Relaxed structures from a DFT study of these cases:
- the reaction O-H* + MoO2Cl2 → O-MoO2Cl* + HCl at a full inhibitor layer of aniline (bound by aniline + OH* → C6H6N* + H2O; 3.4 per nm²), less one molecule per cell, on amorphous SiO2 with 4.1 OH per nm²
- MoO2Cl2 adsorbed on a full inhibitor layer of aniline (bound by aniline + OH* → C6H6N* + H2O; 3.4 per nm²), less one molecule per cell, on amorphous SiO2 with 4.1 OH per nm²
- the reaction [C6H5N]H* + MoO2Cl2 → [C6H5N]MoO2Cl* + HCl at a full inhibitor layer of aniline (bound by aniline + OH* → C6H6N* + H2O; 3.4 per nm²) on amorphous SiO2 with 4.1 OH per nm²
- the reaction [C6H6N]* + MoO2Cl2 → Cl* + [C6H6N]MoO2Cl at a full inhibitor layer of aniline (bound by aniline + OH* → C6H6N* + H2O; 3.4 per nm²), less one molecule per cell, on amorphous SiO2 with 4.1 OH per nm²
- the reaction O-H* + MoO2Cl2 → O-MoO2Cl* + HCl at a full inhibitor layer of aniline (bound by aniline + OH* → C6H6N* + H2O; 3.4 per nm²) on amorphous SiO2 with 4.1 OH per nm²
- MoO2Cl2 adsorbed on a full inhibitor layer of aniline (bound by aniline + OH* → C6H6N* + H2O; 3.4 per nm²) on amorphous SiO2 with 4.1 OH per nm²

They can include metastable forms and reference structures, such as a clean host or a free molecule. Learned potentials proposed many of the starting structures, and made any amorphous part.

A slab (C30Cl2H37MoN5O57Si29), relaxed in r2SCAN+rVV10 with the first 34 atoms held:
161
Lattice="12.0481 0 0 -0.1842 12.0409 0 0 0 30" pbc="T T F"
H 6.495 8.504 6
H 1.397 2.37 6.221
H 5.891 4.253 6.189
H 11.44 11.547 6.235
O 0.269 11.591 6.618
O 0.771 2.226 6.933
O 8.161 3.645 7.092
H 10.633 4.226 7.212
Si 6.606 3.958 7.436
Si 6.571 8.685 7.449
Si 0.771 0.764 7.654
O 7.192 10.182 7.744
H 2.94 4.14 7.884
Si 9.444 3.98 8.027
O 5.941 2.668 8.148
O 7.549 7.546 8.092
O 5.076 8.57 8.086
O 2.237 0.405 8.21
O 6.488 5.182 8.481
O 9.145 0.083 8.704
O 11.695 0.874 8.784
O 9.067 5.368 8.81
O 3.884 10.753 8.875
O 9.703 2.679 8.951
Si 7.654 6.183 8.968
Si 7.948 10.878 9.001
Si 3.326 0.06 9.346
Si 10.2 1.178 9.301
Si 4.285 9.267 9.312
O 8.806 9.659 9.647
O 2.968 8.441 9.835
O 6.863 11.426 10.101
O 5.329 9.28 10.562
O 2.308 11.819 10.685
Si 3.006 4.297 9.327
O 3.017 5.892 9.454
O 4.472 1.161 9.661
Si 5.356 2.517 9.66
O 4.371 3.741 9.991
O 1.789 3.593 10.14
O 7.308 6.466 10.515
Si 2.854 7.018 10.57
O 6.532 2.631 10.78
O 10.331 1.107 10.908
Si 9.201 9.489 11.219
O 1.409 6.772 11.268
O 10.658 10.067 11.536
O 11.736 3.263 11.575
O 4.139 7.025 11.573
Si 1.307 3.311 11.665
O 9.015 7.977 11.727
Si 7.094 11.483 11.709
O 9.023 3.174 11.802
Si 10.442 2.367 11.934
Si 4.969 8.394 11.918
Si 7.583 2.441 11.996
Si 7.669 7.091 11.953
Si 2.012 0.289 12.132
O 7.92 0.865 12.064
O 8.173 10.363 12.107
O 1.988 1.925 12.207
O 0.317 11.847 12.364
O 6.413 7.975 12.512
O 1.731 4.569 12.627
Si 1.189 6.11 12.742
O 5.871 11.261 12.743
Si 11.405 10.655 12.846
O 3.967 9.243 12.858
O 7.989 5.949 13.029
O 2.751 11.603 13.249
O 11.731 6.068 13.347
O 10.702 1.849 13.434
O 0.21 9.39 13.375
O 6.999 2.776 13.476
O 1.927 7.213 13.691
H 5.857 4.942 14.005
Si 3.346 10.26 13.957
O 10.397 11.323 13.957
H 7.954 10.098 14.263
H 3.574 4.143 14.403
Si 1.129 8.479 14.356
Si 5.92 11.258 14.392
Si 10.228 0.783 14.549
H 1.018 1.079 14.489
Si 8.459 5.947 14.589
O 8.654 1.052 14.834
Si 7.251 1.871 14.817
O 9.743 6.924 14.796
O 6.106 0.746 14.91
O 8.964 4.444 14.912
C 5.311 5.298 14.871
Si 11.3 6.483 14.883
O 2.259 9.496 14.892
N 7.233 10.325 14.934
O 4.527 10.682 14.949
C 4.014 4.852 15.094
H 3.35 1.516 15.168
O 0.091 7.796 15.395
C 1.247 1.323 15.517
H 8.429 3.948 15.569
H 11.279 4.3 15.569
N 7.248 6.575 15.613
H 9.503 9.248 15.742
C 5.916 6.197 15.763
C 2.555 1.583 15.902
N 11.646 5.177 15.925
H 6.43 3.686 15.996
N 10.937 1.111 16.066
N 7.101 2.933 16.158
C 3.279 5.308 16.182
C 7.534 9.956 16.246
H 7.561 7.263 16.289
C 0.205 1.379 16.445
H 2.271 4.95 16.352
C 8.775 9.371 16.535
H 10.28 1.187 16.832
C 5.161 6.678 16.84
C 3.86 6.236 17.041
H 5.644 10.574 17.1
H 8.108 0.662 17.243
C 2.849 1.921 17.217
C 11.446 5.278 17.322
C 6.611 10.124 17.287
H 9.987 3.703 17.389
H 3.87 2.128 17.516
C 7.179 2.593 17.525
H 5.612 7.389 17.526
Cl 0.174 10.274 17.488
H 0.829 6.86 17.593
C 0.505 1.714 17.77
C 9.053 8.899 17.811
O 3.36 10.914 17.809
H 3.304 6.614 17.891
C 7.766 1.402 17.959
C 10.543 4.431 17.971
H 10 8.404 17.999
C 1.813 1.989 18.144
H 6.213 4.413 18.138
C 0.109 6.214 18.08
H 11.754 1.768 18.502
C 6.678 3.49 18.473
C 6.916 9.677 18.565
Mo 2.076 10.278 18.676
C 8.125 9.045 18.838
O 2.472 8.681 19.016
H 2.021 2.264 19.171
C 7.861 1.126 19.318
C 10.349 4.519 19.342
H 6.183 9.815 19.353
C -0.097 6.302 19.45
H 8.307 0.189 19.631
C 6.771 3.201 19.825
H 9.64 3.853 19.819
H 8.342 8.671 19.831
H 0.474 7.027 20.02
C 11.049 5.46 20.09
C 7.37 2.022 20.259
H 6.374 3.908 20.545
Cl 1.852 11.359 20.642
H 10.898 5.53 21.16
H 7.444 1.802 21.316

A slab (C30Cl2H37MoN5O57Si29), relaxed in r2SCAN+rVV10 with the first 34 atoms held:
161
Lattice="12.0481 0 0 -0.1842 12.0409 0 0 0 30" pbc="T T F"
H 6.495 8.504 6
H 1.397 2.37 6.221
H 5.891 4.253 6.189
H 11.44 11.547 6.236
O 0.269 11.591 6.618
O 0.771 2.226 6.933
O 8.161 3.645 7.092
H 10.633 4.226 7.212
Si 6.606 3.958 7.436
Si 6.571 8.685 7.449
Si 0.771 0.764 7.654
O 7.192 10.182 7.744
H 2.94 4.14 7.884
Si 9.444 3.98 8.027
O 5.941 2.668 8.148
O 7.549 7.546 8.092
O 5.076 8.57 8.086
O 2.237 0.405 8.21
O 6.488 5.182 8.481
O 9.145 0.083 8.704
O 11.695 0.874 8.784
O 9.067 5.368 8.81
O 3.884 10.753 8.875
O 9.703 2.679 8.951
Si 7.654 6.183 8.968
Si 7.948 10.878 9.001
Si 3.326 0.06 9.346
Si 10.2 1.178 9.301
Si 4.285 9.267 9.312
O 8.806 9.659 9.647
O 2.968 8.441 9.835
O 6.863 11.426 10.101
O 5.329 9.28 10.562
O 2.308 11.819 10.685
Si 3.011 4.301 9.324
O 3.038 5.897 9.442
O 4.473 1.16 9.659
Si 5.358 2.514 9.663
O 4.369 3.737 9.993
O 1.784 3.618 10.139
O 7.322 6.458 10.521
Si 2.859 7.015 10.562
O 6.524 2.626 10.794
O 10.328 1.111 10.909
O 1.405 6.751 11.243
Si 9.213 9.491 11.213
O 10.677 10.063 11.508
O 11.727 3.27 11.57
O 4.139 7.024 11.572
Si 1.298 3.318 11.656
O 9.027 7.981 11.729
Si 7.1 11.485 11.708
O 9.008 3.177 11.805
Si 10.429 2.375 11.932
Si 4.974 8.391 11.919
Si 7.569 2.441 12.02
Si 7.684 7.091 11.954
Si 2.02 0.292 12.136
O 7.917 0.866 12.077
O 8.184 10.366 12.098
O 1.985 1.933 12.194
O 0.331 11.842 12.378
O 6.42 7.964 12.508
O 1.715 4.57 12.639
Si 1.184 6.121 12.727
O 5.873 11.247 12.735
Si 11.398 10.658 12.831
O 3.983 9.235 12.869
O 8.029 5.964 13.044
O 2.786 11.606 13.227
O 10.697 1.863 13.432
O 11.734 6.069 13.366
O 0.167 9.387 13.402
O 6.988 2.78 13.5
O 1.917 7.245 13.652
O 10.349 11.329 13.892
Si 3.365 10.269 13.954
H 5.948 4.869 14.145
H 7.96 10.095 14.215
H 3.582 4.303 14.424
Si 1.133 8.499 14.357
Si 5.937 11.265 14.383
Si 10.223 0.778 14.534
H 0.898 1.94 14.472
Si 8.508 5.96 14.594
O 8.972 4.418 14.822
O 6.135 0.747 14.903
O 8.67 1.08 14.86
H 3.326 1.833 14.928
Si 7.266 1.903 14.867
C 5.368 5.368 14.913
Si 11.34 6.482 14.909
O 9.786 6.928 14.883
O 2.258 9.522 14.876
N 7.253 10.314 14.904
O 4.548 10.683 14.951
C 4.025 5.053 15.068
C 1.261 1.477 15.38
O 0.138 7.789 15.424
H 11.928 4.267 15.492
C 2.623 1.432 15.648
N 7.326 6.612 15.636
H 9.35 4.224 15.689
C 5.965 6.33 15.738
H 9.676 9.58 15.677
N 11.691 5.15 15.924
N 11.017 1.009 16.02
C 3.249 5.701 16.02
H 6.644 3.771 16.117
H 2.205 5.451 16.142
H 7.635 7.381 16.22
C 7.664 10.122 16.222
C 0.34 0.946 16.29
N 7.085 2.869 16.256
C 8.983 9.731 16.497
C 5.176 6.993 16.686
C 3.092 0.869 16.828
H 10.43 0.928 16.843
C 3.83 6.683 16.816
H 4.156 0.816 17.014
H 5.756 10.605 17.115
H 0.95 3.325 17.349
C 11.917 5.186 17.31
H 5.631 7.749 17.318
C 6.783 10.311 17.297
C 7.865 2.804 17.412
C 0.814 0.397 17.486
H 7.946 0.65 17.475
H 10.875 7.049 17.611
H 3.232 7.2 17.558
C 2.177 0.365 17.749
H 7.893 4.936 17.712
C 9.407 9.549 17.806
C 8.286 1.572 17.932
C 0.576 4.157 17.937
H 10.438 9.268 17.989
C 8.245 3.977 18.081
C 11.451 6.257 18.077
H -0.08 12.035 18.201
Cl 4.576 3.801 18.464
C 7.22 10.122 18.602
H 2.345 11.969 18.677
C 8.53 9.739 18.87
C 9.114 1.525 19.047
O 5.336 0.72 19.187
C 9.064 3.915 19.201
C 0.815 4.205 19.302
H 9.418 0.557 19.43
C 11.714 6.305 19.439
H 6.522 10.287 19.414
C 9.522 2.694 19.68
H 9.359 4.833 19.693
H 1.363 3.395 19.77
Mo 4.904 2.156 19.947
H 8.862 9.597 19.891
H 11.348 7.146 20.018
C 0.37 5.282 20.063
H 10.173 2.656 20.544
O 3.447 1.87 20.735
H 0.569 5.321 21.127
Cl 6.451 2.696 21.483

A slab (C30Cl2H37MoN5O57Si29), relaxed in r2SCAN+rVV10 with the first 34 atoms held:
161
Lattice="12.0481 0 0 -0.1842 12.0409 0 0 0 30" pbc="T T F"
H 6.495 8.504 6
H 1.397 2.37 6.221
H 5.891 4.253 6.189
H 11.44 11.547 6.235
O 0.269 11.591 6.618
O 0.771 2.226 6.933
O 8.161 3.645 7.092
H 10.633 4.226 7.212
Si 6.606 3.958 7.436
Si 6.571 8.685 7.449
Si 0.771 0.764 7.654
O 7.192 10.182 7.744
H 2.94 4.14 7.884
Si 9.444 3.98 8.027
O 5.941 2.668 8.148
O 7.549 7.546 8.092
O 5.076 8.57 8.086
O 2.237 0.405 8.21
O 6.488 5.182 8.481
O 9.145 0.083 8.704
O 11.695 0.874 8.784
O 9.067 5.368 8.81
O 3.884 10.753 8.875
O 9.703 2.679 8.951
Si 7.654 6.183 8.968
Si 7.948 10.878 9.001
Si 3.326 0.06 9.346
Si 10.2 1.178 9.301
Si 4.285 9.267 9.312
O 8.806 9.659 9.647
O 2.968 8.441 9.835
O 6.863 11.426 10.101
O 5.329 9.28 10.562
O 2.308 11.819 10.685
Si 3.007 4.298 9.328
O 3.021 5.893 9.451
O 4.474 1.161 9.66
Si 5.359 2.516 9.663
O 4.371 3.74 9.991
O 1.789 3.601 10.144
O 7.315 6.463 10.517
Si 2.855 7.018 10.569
O 6.529 2.63 10.794
O 10.333 1.103 10.908
Si 9.217 9.483 11.208
O 1.408 6.768 11.263
O 10.689 10.046 11.478
O 11.731 3.257 11.577
O 4.142 7.022 11.571
Si 1.301 3.314 11.665
O 9.025 7.975 11.725
Si 7.107 11.478 11.707
O 9.025 3.165 11.821
Si 10.444 2.355 11.944
Si 4.973 8.39 11.917
Si 7.583 2.432 12.009
Si 7.678 7.092 11.954
Si 2.026 0.294 12.139
O 7.932 0.859 12.057
O 8.194 10.363 12.097
O 1.99 1.932 12.211
O 0.335 11.84 12.366
O 6.42 7.975 12.507
O 1.706 4.573 12.636
Si 1.175 6.121 12.74
O 5.889 11.261 12.75
Si 11.424 10.631 12.796
O 3.977 9.24 12.86
O 8.002 5.961 13.039
O 2.787 11.609 13.236
O 11.717 6.105 13.348
O 0.222 9.369 13.335
O 10.722 1.825 13.44
O 7.008 2.743 13.5
O 1.927 7.217 13.685
O 10.367 11.272 13.867
H 5.923 4.876 14.031
Si 3.361 10.265 13.954
H 7.974 10.095 14.215
H 3.578 4.226 14.283
Si 1.141 8.492 14.344
Si 5.944 11.241 14.397
Si 10.246 0.716 14.515
Si 8.485 5.946 14.594
H 0.974 2.005 14.739
O 8.684 1.008 14.819
Si 7.294 1.84 14.84
C 5.335 5.303 14.836
O 9.747 6.949 14.82
O 9.029 4.454 14.888
Si 11.306 6.516 14.894
O 2.26 9.514 14.878
N 7.258 10.287 14.904
O 6.143 0.718 14.955
C 4.003 4.944 14.975
O 4.552 10.66 14.951
H 3.374 1.722 15.265
O 0.1 7.831 15.398
H 8.495 3.914 15.517
H 11.299 4.327 15.53
C 1.281 1.373 15.565
N 7.272 6.541 15.639
C 5.92 6.214 15.728
H 9.641 9.443 15.66
C 2.626 1.222 15.87
N 11.676 5.193 15.9
N 10.995 0.893 16.033
C 3.215 5.493 15.979
H 6.524 3.617 16.124
H 2.178 5.2 16.087
N 7.252 2.905 16.182
C 7.628 9.968 16.209
C 0.309 0.736 16.34
H 7.57 7.252 16.295
C 8.93 9.519 16.474
C 5.121 6.776 16.73
H 10.386 0.694 16.818
C 3.783 6.42 16.844
C 3.022 0.448 16.954
H 5.704 10.39 17.093
H 4.075 0.327 17.176
H 8.032 0.525 17.23
C 11.736 5.15 17.306
C 6.721 10.06 17.274
O 4.642 3.193 17.435
H 10.843 3.199 17.397
H 5.561 7.49 17.419
C 0.524 12.009 17.438
C 7.587 2.616 17.524
H 3.184 6.862 17.632
H 0.621 7.074 17.553
C 1.87 11.872 17.741
C 9.301 9.14 17.756
C 8.012 1.351 17.931
H 10.305 8.766 17.926
C 11.268 4.015 17.974
H 11.817 11.515 18.042
C 0.243 6.193 18.055
H 7.179 4.629 18.154
C 7.506 3.643 18.47
C 7.109 9.692 18.556
H 2.167 11.274 18.594
O 2.299 3.107 18.757
C 8.393 9.221 18.809
Mo 3.956 3.167 18.966
C 8.371 1.128 19.257
C 11.361 3.921 19.353
C 0.322 6.091 19.438
H 6.388 9.765 19.362
H 8.686 0.133 19.552
H 11.004 3.025 19.844
C 7.851 3.406 19.792
H 8.682 8.919 19.808
H 0.764 6.904 20.002
Cl 4.648 1.353 20.125
Cl 4.449 5.047 20.121
C 11.909 4.958 20.098
C 8.293 2.15 20.193
H 7.783 4.215 20.509
H 8.567 1.971 21.225
H -0.062 4.881 21.175

A slab (C30H37N5O55Si29), relaxed in r2SCAN+rVV10 with the first 34 atoms held:
156
Lattice="12.0481 0 0 -0.1842 12.0409 0 0 0 30" pbc="T T F"
H 6.495 8.504 6
H 1.397 2.37 6.221
H 5.891 4.253 6.189
H 11.44 11.547 6.235
O 0.269 11.591 6.618
O 0.771 2.226 6.933
O 8.161 3.645 7.092
H 10.633 4.226 7.212
Si 6.606 3.958 7.436
Si 6.571 8.685 7.449
Si 0.771 0.764 7.654
O 7.192 10.182 7.744
H 2.94 4.14 7.884
Si 9.444 3.98 8.027
O 5.941 2.668 8.148
O 7.549 7.546 8.092
O 5.076 8.57 8.086
O 2.237 0.405 8.21
O 6.488 5.182 8.481
O 9.145 0.083 8.704
O 11.695 0.874 8.784
O 9.067 5.368 8.81
O 3.884 10.753 8.875
O 9.703 2.679 8.951
Si 7.654 6.183 8.968
Si 7.948 10.878 9.001
Si 3.326 0.06 9.346
Si 10.2 1.178 9.301
Si 4.285 9.267 9.312
O 8.806 9.659 9.647
O 2.968 8.441 9.835
O 6.863 11.426 10.101
O 5.329 9.28 10.562
O 2.308 11.819 10.685
Si 3.004 4.299 9.33
O 3.008 5.894 9.464
O 4.473 1.162 9.662
Si 5.358 2.517 9.664
O 4.37 3.741 9.992
O 1.786 3.601 10.148
O 7.311 6.466 10.517
Si 2.853 7.022 10.581
O 6.526 2.63 10.799
O 10.335 1.102 10.907
Si 9.22 9.485 11.208
O 1.414 6.777 11.294
O 10.692 10.045 11.486
O 11.729 3.26 11.583
O 4.144 7.027 11.576
Si 1.299 3.315 11.669
O 9.03 7.976 11.718
Si 7.107 11.475 11.708
O 9.023 3.163 11.82
Si 10.442 2.353 11.945
Si 7.68 7.1 11.95
Si 4.974 8.396 11.92
Si 7.583 2.428 12.011
Si 2.024 0.293 12.136
O 7.932 0.856 12.054
O 8.197 10.363 12.1
O 1.986 1.931 12.215
O 0.336 11.834 12.363
O 6.423 7.981 12.507
O 1.709 4.567 12.649
Si 1.185 6.117 12.768
Si 11.435 10.62 12.803
O 5.889 11.254 12.75
O 3.976 9.244 12.865
O 8.012 5.973 13.035
O 2.785 11.615 13.238
O 0.24 9.355 13.329
O 10.723 1.813 13.436
O 11.726 6.093 13.379
O 7.013 2.731 13.505
O 1.94 7.201 13.727
O 10.395 11.262 13.892
H 5.969 4.886 13.969
Si 3.356 10.27 13.956
H 7.981 10.097 14.245
H 3.689 4.044 14.263
Si 1.145 8.486 14.363
Si 5.94 11.235 14.399
Si 10.256 0.711 14.524
H 1.03 1.674 14.576
Si 8.5 5.946 14.587
O 8.688 0.985 14.817
Si 7.305 1.83 14.847
O 9.073 4.457 14.836
C 5.393 5.202 14.829
O 9.747 6.963 14.844
Si 11.305 6.521 14.918
O 2.259 9.52 14.887
N 7.237 10.257 14.913
O 6.148 0.712 14.955
C 4.098 4.729 14.997
O 4.539 10.676 14.956
H 3.401 1.567 15.26
H 8.555 3.893 15.446
O 0.093 7.844 15.415
C 1.298 1.268 15.545
H 11.611 4.296 15.549
N 7.279 6.5 15.646
C 5.953 6.082 15.765
H 9.681 9.694 15.772
C 2.629 1.23 15.942
N 11.7 5.223 15.945
N 10.991 0.923 16.041
C 3.326 5.139 16.075
N 7.297 2.88 16.194
H 6.619 3.638 16.187
H 2.317 4.771 16.203
C 7.6 9.997 16.236
H 7.55 7.222 16.302
C 0.288 0.838 16.412
C 8.935 9.714 16.558
H 10.351 0.893 16.827
C 5.166 6.505 16.843
C 3.866 6.04 16.988
H 5.606 10.196 17.037
C 2.977 0.776 17.207
C 11.872 5.22 17.333
C 6.648 10.007 17.266
H 7.814 0.52 17.404
C 7.929 2.673 17.447
H 0.641 3.23 17.372
H 4.017 0.754 17.51
H 5.588 7.194 17.567
H 11.083 7.198 17.647
C 0.643 0.379 17.685
H 8.166 4.78 17.796
H 3.27 6.373 17.831
C 8.18 1.391 17.936
C 9.305 9.466 17.872
C 0.368 4.096 17.965
C 1.974 0.355 18.075
C 11.528 6.328 18.114
H 10.348 9.272 18.096
C 8.357 3.783 18.18
H 11.91 0.05 18.363
C 7.033 9.754 18.576
C 8.359 9.481 18.893
C 8.886 1.227 19.124
H 2.045 12.039 19.066
C 0.574 4.09 19.335
C 9.052 3.61 19.367
H 6.28 9.765 19.356
H 9.069 0.223 19.489
C 11.75 6.316 19.484
C 9.331 2.332 19.839
H 1 3.206 19.796
H 9.408 4.479 19.906
H 8.651 9.284 19.917
C 0.252 5.201 20.107
H 11.48 7.188 20.07
H 9.891 2.202 20.757
H 0.424 5.198 21.176

A slab (C30H37N5O55Si29), relaxed in r2SCAN+rVV10 with the first 34 atoms held:
156
Lattice="12.0481 0 0 -0.1842 12.0409 0 0 0 30" pbc="T T F"
H 6.495 8.504 6
H 1.397 2.37 6.221
H 5.891 4.253 6.189
H 11.44 11.547 6.235
O 0.269 11.591 6.618
O 0.771 2.226 6.933
O 8.161 3.645 7.092
H 10.633 4.226 7.212
Si 6.606 3.958 7.436
Si 6.571 8.685 7.449
Si 0.771 0.764 7.654
O 7.192 10.182 7.744
H 2.94 4.14 7.884
Si 9.444 3.98 8.027
O 5.941 2.668 8.148
O 7.549 7.546 8.092
O 5.076 8.57 8.086
O 2.237 0.405 8.21
O 6.488 5.182 8.481
O 9.145 0.083 8.704
O 11.695 0.874 8.784
O 9.067 5.368 8.81
O 3.884 10.753 8.875
O 9.703 2.679 8.951
Si 7.654 6.183 8.968
Si 7.948 10.878 9.001
Si 3.326 0.06 9.346
Si 10.2 1.178 9.301
Si 4.285 9.267 9.312
O 8.806 9.659 9.647
O 2.968 8.441 9.835
O 6.863 11.426 10.101
O 5.329 9.28 10.562
O 2.308 11.819 10.685
Si 3.006 4.3 9.327
O 3.018 5.895 9.454
O 4.471 1.162 9.66
Si 5.357 2.516 9.663
O 4.369 3.74 9.991
O 1.785 3.608 10.144
O 7.319 6.461 10.519
Si 2.855 7.019 10.572
O 6.527 2.629 10.789
O 10.331 1.108 10.908
Si 9.216 9.491 11.211
O 1.41 6.768 11.273
O 10.683 10.058 11.502
O 11.725 3.268 11.572
O 4.141 7.025 11.574
Si 1.296 3.316 11.662
O 9.028 7.981 11.725
Si 7.101 11.481 11.708
O 9.012 3.17 11.812
Si 10.433 2.367 11.938
Si 4.974 8.393 11.92
Si 7.57 2.437 12.016
Si 7.684 7.094 11.952
Si 2.022 0.292 12.137
O 7.918 0.863 12.067
O 8.191 10.368 12.098
O 1.982 1.932 12.204
O 0.335 11.837 12.374
O 6.421 7.967 12.508
O 1.71 4.569 12.643
Si 1.187 6.119 12.75
O 5.878 11.24 12.736
Si 11.41 10.646 12.824
O 3.976 9.238 12.865
O 8.031 5.963 13.035
O 2.786 11.613 13.236
O 10.713 1.846 13.434
O 11.733 6.075 13.38
O 0.19 9.373 13.377
O 6.983 2.769 13.492
O 1.926 7.223 13.696
O 10.366 11.31 13.895
H 5.968 4.932 13.978
Si 3.361 10.27 13.955
H 7.981 10.122 14.225
H 3.668 4.151 14.264
Si 1.134 8.494 14.365
Si 5.939 11.251 14.385
Si 10.225 0.761 14.531
H 0.962 1.722 14.49
Si 8.498 5.954 14.589
O 8.666 1.056 14.829
O 8.981 4.416 14.803
C 5.386 5.292 14.818
O 6.138 0.731 14.904
Si 7.266 1.889 14.854
Si 11.319 6.499 14.915
O 9.762 6.94 14.882
O 2.257 9.523 14.88
N 7.247 10.285 14.902
C 4.081 4.851 14.981
O 4.546 10.675 14.953
H 3.348 1.745 15.13
O 0.114 7.812 15.424
C 1.263 1.394 15.478
H 11.939 4.299 15.527
N 7.291 6.562 15.629
H 9.352 4.214 15.671
C 5.951 6.183 15.738
H 9.697 9.697 15.714
C 2.602 1.426 15.848
N 11.659 5.177 15.944
N 10.98 0.986 16.038
C 3.305 5.308 16.038
H 6.702 3.775 16.106
N 7.1 2.854 16.242
H 2.289 4.962 16.167
C 7.634 10.044 16.22
H 7.567 7.311 16.252
C 0.284 0.977 16.387
C 8.971 9.743 16.517
H 10.352 0.958 16.835
C 5.161 6.657 16.791
C 3.849 6.225 16.931
C 2.991 1.059 17.13
H 5.665 10.3 17.065
C 11.821 5.231 17.336
C 6.708 10.091 17.273
H 7.842 0.57 17.419
H 4.037 1.094 17.411
C 7.846 2.728 17.416
H 0.869 3.382 17.452
H 5.59 7.356 17.501
H 10.731 7.077 17.569
C 0.68 0.603 17.675
H 7.972 4.849 17.755
H 3.249 6.595 17.755
C 9.37 9.516 17.827
C 8.199 1.466 17.914
C 2.019 0.652 18.039
C 0.464 4.221 18.008
H 10.415 9.308 18.028
C 8.261 3.867 18.118
C 11.299 6.301 18.069
H 11.974 0.286 18.388
C 7.12 9.857 18.578
C 8.449 9.569 18.869
H 2.304 0.362 19.044
C 8.976 1.357 19.06
C 9.032 3.744 19.266
H 9.228 0.368 19.426
C 0.643 4.293 19.382
C 11.499 6.371 19.44
H 6.388 9.901 19.376
C 9.407 2.492 19.738
H 9.359 4.638 19.781
H 1.184 3.497 19.881
H 8.762 9.393 19.891
H 11.091 7.211 19.991
C 0.149 5.37 20.108
H 10.021 2.406 20.626
H 0.3 5.428 21.179

A slab (C30H37N5O55Si29), relaxed in r2SCAN+rVV10 with the first 34 atoms held:
156
Lattice="12.0481 0 0 -0.1842 12.0409 0 0 0 30" pbc="T T F"
H 6.495 8.504 6
H 1.397 2.37 6.221
H 5.891 4.253 6.189
H 11.44 11.547 6.235
O 0.269 11.591 6.618
O 0.771 2.226 6.933
O 8.161 3.645 7.092
H 10.633 4.226 7.212
Si 6.606 3.958 7.436
Si 6.571 8.685 7.449
Si 0.771 0.764 7.654
O 7.192 10.182 7.744
H 2.94 4.14 7.884
Si 9.444 3.98 8.027
O 5.941 2.668 8.148
O 7.549 7.546 8.092
O 5.076 8.57 8.086
O 2.237 0.405 8.21
O 6.488 5.182 8.481
O 9.145 0.083 8.704
O 11.695 0.874 8.784
O 9.067 5.368 8.81
O 3.884 10.753 8.875
O 9.703 2.679 8.951
Si 7.654 6.183 8.968
Si 7.948 10.878 9.001
Si 3.326 0.06 9.346
Si 10.2 1.178 9.301
Si 4.285 9.267 9.312
O 8.806 9.659 9.647
O 2.968 8.441 9.835
O 6.863 11.426 10.101
O 5.329 9.28 10.562
O 2.308 11.819 10.685
Si 3.021 4.294 9.326
O 3.068 5.892 9.425
O 4.476 1.158 9.66
Si 5.366 2.51 9.663
O 4.377 3.731 9.996
O 1.8 3.616 10.156
O 7.303 6.465 10.513
Si 2.879 7.008 10.545
O 6.548 2.631 10.772
O 10.341 1.109 10.91
O 1.422 6.734 11.209
Si 9.193 9.48 11.218
O 10.661 10.038 11.522
O 11.735 3.266 11.579
O 4.145 7.025 11.569
Si 1.306 3.309 11.67
O 9.008 7.968 11.737
Si 7.094 11.495 11.71
O 9.03 3.171 11.826
Si 10.446 2.36 11.948
Si 4.975 8.393 11.921
Si 7.579 2.448 12.012
Si 7.663 7.079 11.953
Si 2.008 0.277 12.138
O 7.927 0.873 12.051
O 8.156 10.353 12.099
O 1.969 1.917 12.219
O 0.323 11.814 12.371
O 6.417 7.969 12.517
O 1.719 4.565 12.651
Si 1.198 6.12 12.691
O 5.861 11.296 12.742
Si 11.381 10.643 12.84
O 3.993 9.239 12.877
O 7.979 5.921 13.019
O 2.767 11.592 13.236
O 11.728 6.094 13.279
O 0.147 9.377 13.433
O 10.733 1.848 13.452
O 6.963 2.809 13.467
O 1.916 7.236 13.631
O 10.321 11.32 13.882
Si 3.36 10.259 13.964
H 7.833 10.014 14.199
H 5.795 4.749 14.359
Si 1.127 8.475 14.359
Si 5.911 11.337 14.391
Si 10.155 0.762 14.514
Si 8.46 5.906 14.568
O 8.606 1.128 14.741
H 1.018 1.413 14.804
H 3.434 4.292 14.827
Si 11.318 6.457 14.823
O 9.761 6.865 14.83
O 6.062 0.822 14.918
Si 7.214 1.961 14.863
O 8.949 4.377 14.862
O 2.262 9.488 14.877
N 7.252 10.43 14.914
O 4.536 10.713 14.956
C 5.258 5.376 15.062
H 9.872 4.316 15.179
H 0.188 4.347 15.302
C 3.921 5.12 15.333
O 0.128 7.722 15.405
H 3.274 0.774 15.553
N 7.297 6.602 15.593
H 9.486 9.196 15.578
C 1.15 0.868 15.734
N 11.588 5.007 15.716
C 5.921 6.405 15.736
N 10.804 0.925 16.081
C 2.42 0.514 16.165
C 3.217 5.898 16.244
H 7.652 7.36 16.164
C 7.766 10.328 16.202
N 7.156 2.882 16.283
H 7.9 3.568 16.299
C 8.962 9.63 16.422
C 0.032 0.561 16.514
H 2.181 5.682 16.477
C 5.197 7.225 16.607
H 10.104 0.882 16.81
H 4.845 1.558 16.799
C 3.858 6.968 16.859
C 11.477 4.853 17.116
H 5.702 8.046 17.108
H 0.843 3.233 17.204
H 6.198 11.469 17.162
C 6.253 3.087 17.331
C 7.119 10.912 17.3
H 10.031 6.439 17.362
C 2.415 11.88 17.365
C 5.082 2.346 17.498
H 3.315 7.602 17.551
C 9.483 9.505 17.702
H 3.408 11.589 17.685
C 0.033 11.958 17.74
C 0.163 3.862 17.769
H 10.416 8.968 17.84
C 10.61 5.664 17.853
H 7.447 4.686 18.13
C 1.306 11.595 18.154
C 6.536 4.106 18.25
H 11.214 11.728 18.35
C 4.211 2.641 18.54
H 3.3 2.062 18.636
C 7.656 10.788 18.575
C 8.834 10.08 18.79
C 0.021 3.679 19.137
H 1.43 11.079 19.099
C 10.481 5.475 19.223
C 5.663 4.39 19.286
C 4.487 3.664 19.438
H 7.141 11.254 19.407
H 0.595 2.901 19.625
H 9.803 6.11 19.781
H 9.244 9.986 19.788
C 11.203 4.482 19.872
H 5.9 5.194 19.974
H 3.795 3.895 20.238
H 11.093 4.336 20.939
